Relaxed crystal structures

Ca2CuAsF2 (P63/mmc), relaxed in r2SCAN:
{"group": "P6_3/mmc", "cell": {"a": 4.056, "c": 14.369}, "sites": [["Ca", "4f", "1/3", "2/3", 0.1085], ["Cu", "2d", "1/3", "2/3", 0.75], ["As", "2b", 0, 0, 0.25], ["F", "4f", "1/3", "2/3", 0.5516]]}

BaCu2AsF (R-3m), relaxed in r2SCAN:
{"group": "R-3m", "cell": {"a": 4.233, "c": 35.747}, "sites": [["Ba", "6c", 0, 0, 0.2189], ["Cu", "6c", 0, 0, 0.0379], ["Cu", "6c", 0, 0, 0.3177], ["As", "6c", 0, 0, 0.3855], ["F", "6c", 0, 0, 0.1425]]}

BaCu2AsF (R-3m), relaxed in HSE06:
{"group": "R-3m", "cell": {"a": 4.271, "c": 35.637}, "sites": [["Ba", "6c", 0, 0, 0.2188], ["Cu", "6c", 0, 0, 0.0397], ["Cu", "6c", 0, 0, 0.3174], ["As", "6c", 0, 0, 0.3861], ["F", "6c", 0, 0, 0.1421]]}

CuMoSe2F (P-6m2), relaxed in r2SCAN:
{"group": "P-6m2", "cell": {"a": 3.418, "c": 8.413}, "sites": [["Mo", "1c", "1/3", "2/3", 0], ["Se", "2g", 0, 0, 0.1926], ["Cu", "1b", 0, 0, 0.5], ["F", "1d", "1/3", "2/3", 0.5]]}

Ba3Cu2As2F2 (R-3m), relaxed in r2SCAN:
{"group": "R-3m", "cell": {"a": 4.34, "c": 38.667}, "sites": [["Ba", "3a", 0, 0, 0], ["Ba", "6c", 0, 0, 0.1194], ["Cu", "6c", 0, 0, 0.274], ["As", "6c", 0, 0, 0.3931], ["F", "6c", 0, 0, 0.1892]]}
